Relaxed crystal structures

MgTiO3 (Pnma), relaxed in r2SCAN:
{"group": "Pbnm", "cell": {"a": 5.039, "b": 5.272, "c": 7.402}, "sites": [["Mg", "4c", 0.9873, 0.0586, 0.25], ["Ti", "4b", 0, 0.5, 0], ["O", "4c", 0.1256, 0.4437, 0.25], ["O", "8d", 0.6837, 0.3112, 0.0663]]}
